Relaxed crystal structures

Cs3LaCu2Te4 (C2/m), relaxed in r2SCAN+rVV10:
{"group": "C2/m", "cell": {"a": 20.673, "b": 4.529, "c": 9.163, "beta": 117.1}, "sites": [["La", "2a", 0, 0, 0], ["Cs", "2d", 0, 0.5, 0.5], ["Cs", "4i", 0.2643, 0, 0.2444], ["Cu", "4i", 0.1149, 0.5, 0.2543], ["Te", "4i", 0.1035, 0.5, 0.9629], ["Te", "4i", 0.1187, 0, 0.3929]]}

TlLa2CuSe4 (Cmcm), relaxed in r2SCAN+rVV10:
{"group": "Cmcm", "cell": {"a": 4.259, "b": 14.547, "c": 14.625}, "sites": [["Tl", "4c", 0, 0.1078, 0.25], ["La", "8f", 0, 0.365, 0.0626], ["Cu", "4c", 0, 0.8396, 0.25], ["Se", "4a", 0, 0, 0], ["Se", "4c", 0, 0.4332, 0.25], ["Se", "8f", 0, 0.2657, 0.6187]]}

TlLa2CuTe4 (Cmcm), relaxed in r2SCAN+rVV10:
{"group": "Cmcm", "cell": {"a": 4.49, "b": 15.365, "c": 15.632}, "sites": [["Tl", "4c", 0, 0.1095, 0.25], ["La", "8f", 0, 0.3634, 0.0642], ["Cu", "4c", 0, 0.8424, 0.25], ["Te", "4a", 0, 0, 0], ["Te", "4c", 0, 0.438, 0.25], ["Te", "8f", 0, 0.2709, 0.6223]]}

Tl3LaCu2Se4 (C2/m), relaxed in r2SCAN+rVV10:
{"group": "C2/m", "cell": {"a": 18.181, "b": 4.23, "c": 7.92, "beta": 117.65}, "sites": [["La", "2a", 0, 0, 0], ["Tl", "2d", 0, 0.5, 0.5], ["Tl", "4i", 0.2596, 0, 0.2252], ["Cu", "4i", 0.1367, 0.5, 0.2959], ["Se", "4i", 0.109, 0.5, 0.9665], ["Se", "4i", 0.1273, 0, 0.4279]]}

Tl3LaCu2S4 (C2/m), relaxed in r2SCAN+rVV10:
{"group": "C2/m", "cell": {"a": 17.864, "b": 4.084, "c": 7.655, "beta": 118.41}, "sites": [["La", "2a", 0, 0, 0], ["Tl", "2d", 0, 0.5, 0.5], ["Tl", "4i", 0.2612, 0, 0.2164], ["Cu", "4i", 0.1406, 0.5, 0.3088], ["S", "4i", 0.1071, 0.5, 0.9772], ["S", "4i", 0.1294, 0, 0.4269]]}

Tl3LaCu2Te4 (C2/m), relaxed in r2SCAN+rVV10:
{"group": "C2/m", "cell": {"a": 18.979, "b": 4.45, "c": 8.36, "beta": 116.78}, "sites": [["La", "2a", 0, 0, 0], ["Tl", "2d", 0, 0.5, 0.5], ["Tl", "4i", 0.2553, 0, 0.2352], ["Cu", "4i", 0.1281, 0.5, 0.2789], ["Te", "4i", 0.1128, 0.5, 0.9569], ["Te", "4i", 0.1251, 0, 0.4304]]}
